Relaxed structures: NaBaNb2O6

One point defect at a time was put into NaBaNb2O6: O interstitial; Nb interstitial. The perfect cell has 30 atoms. Its lattice was held, and the atoms relaxed.

NaBaNb2O6 (Cmmm), relaxed in r2SCAN:
{"group": "Cmmm", "cell": {"a": 8.051, "b": 8.051, "c": 4.038}, "sites": [["Ba", "2b", 0, 0.5, 0], ["Na", "2a", 0, 0, 0], ["Nb", "4f", 0.25, 0.25, 0.5], ["O", "4e", 0.25, 0.25, 0], ["O", "4h", 0.2481, 0.5, 0.5], ["O", "4j", 0, 0.2509, 0.5]]}

NaBaNb2O6 (Cmmm), relaxed in PBEsol:
{"group": "Cmmm", "cell": {"a": 8.019, "b": 8.019, "c": 4.021}, "sites": [["Ba", "2b", 0, 0.5, 0], ["Na", "2a", 0, 0, 0], ["Nb", "4f", 0.25, 0.25, 0.5], ["O", "4e", 0.25, 0.25, 0], ["O", "4h", 0.2476, 0.5, 0.5], ["O", "4j", 0, 0.2513, 0.5]]}

A neutral O interstitial in NaBaNb2O6 (Cmmm), 30-atom cell, relaxed in r2SCAN:
31
Lattice="5.6928 0 4.038 0 5.6928 4.038 -5.6928 -5.6928 4.038" pbc="T T T"
Nb 2.755 0 2.019
O 1.344 1.42 2.028
O -1.55 -1.506 2.1
Ba -3.096 -2.87 4.025
Na 5.601 0 4.038
Ba 2.755 2.846 4.038
O -0.067 2.859 3.993
O 0.408 -1.852 4.057
O 2.728 -0.037 4.073
Na -0.126 0.337 4.086
Nb -0.108 -2.886 5.722
O -1.524 1.393 5.876
O 1.39 4.276 5.904
O -1.562 -1.493 5.997
O -4.356 -1.402 6.036
Nb -2.878 0.017 6.034
O 4.165 4.273 6.048
Nb 2.694 -0.017 6.08
O 4.172 1.402 6.078
O 1.379 1.493 6.117
Nb 5.601 2.846 6.057
O -1.574 -4.276 6.21
O 1.341 -1.393 6.237
Nb -0.076 2.886 6.392
Na -0.058 -0.337 8.028
O -2.912 0.037 8.041
O -0.117 -2.859 8.12
O 2.755 0 8.076
O -0.591 1.852 8.057
Ba 2.912 2.87 8.089
O 1.367 1.506 10.014

A neutral O interstitial in NaBaNb2O6 (Cmmm), 30-atom cell, relaxed in PBEsol:
31
Lattice="5.6704 0 4.021 0 5.6704 4.021 -5.6704 -5.6704 4.021" pbc="T T T"
Nb 2.744 0 2.01
O 1.342 1.42 2.018
O -1.549 -1.496 2.094
Ba -3.086 -2.855 4.008
O 0.44 -1.86 4.036
Na 5.579 0 4.021
O -0.065 2.848 3.986
Ba 2.744 2.835 4.021
O 2.712 -0.038 4.056
Na -0.121 0.318 4.066
Nb -0.109 -2.867 5.707
O -1.513 1.393 5.851
O 1.382 4.261 5.872
O -1.558 -1.49 5.964
O -4.336 -1.398 6.013
Nb -2.874 0.021 6.01
O 4.154 1.398 6.05
Nb 5.579 2.835 6.032
O 4.146 4.25 6.024
Nb 2.691 -0.021 6.053
O 1.375 1.49 6.099
O -1.564 -4.261 6.191
O 1.331 -1.393 6.212
Nb -0.074 2.867 6.356
Na -0.062 -0.318 7.997
O -2.895 0.038 8.007
O 2.744 0 8.042
O -0.623 1.86 8.027
O -0.118 -2.848 8.077
Ba 2.903 2.855 8.055
O 1.366 1.496 9.969

A neutral Nb interstitial in NaBaNb2O6 (Cmmm), 30-atom cell, relaxed in r2SCAN:
{"group": "C2/m", "cell": {"a": 11.403, "b": 8.051, "c": 9.007, "beta": 108.27}, "sites": [["Ba", "2c", 0, 0, 0.5], ["Ba", "4i", 0.1667, 0.5, 0.1677], ["Na", "2d", 0, 0.5, 0.5], ["Na", "4i", 0.2354, 0, 0.2393], ["Nb", "2a", 0, 0, 0], ["Nb", "4f", 0.25, 0.25, 0.5], ["Nb", "8j", 0.0849, 0.253, 0.8303], ["O", "4e", 0.25, 0.25, 0], ["O", "4g", 0, 0.2604, 0], ["O", "4i", 0.0836, 0.5, 0.8293], ["O", "4i", 0.0862, 0, 0.8256], ["O", "4i", 0.2484, 0, 0.5022], ["O", "8j", 0.0832, 0.2527, 0.3362], ["O", "8j", 0.167, 0.2515, 0.6651]]}

A neutral Nb interstitial in NaBaNb2O6 (Cmmm), 30-atom cell, relaxed in PBEsol:
{"group": "C2/m", "cell": {"a": 11.357, "b": 8.019, "c": 8.971, "beta": 108.29}, "sites": [["Ba", "2c", 0, 0, 0.5], ["Ba", "4i", 0.1669, 0.5, 0.1677], ["Na", "2d", 0, 0.5, 0.5], ["Na", "4i", 0.2342, 0, 0.2374], ["Nb", "2a", 0, 0, 0], ["Nb", "4f", 0.25, 0.25, 0.5], ["Nb", "8j", 0.0846, 0.2526, 0.8308], ["O", "4e", 0.25, 0.25, 0], ["O", "4g", 0, 0.2605, 0], ["O", "4i", 0.0831, 0.5, 0.8302], ["O", "4i", 0.086, 0, 0.8255], ["O", "4i", 0.248, 0, 0.5025], ["O", "8j", 0.0833, 0.2529, 0.3362], ["O", "8j", 0.1669, 0.2505, 0.6653]]}
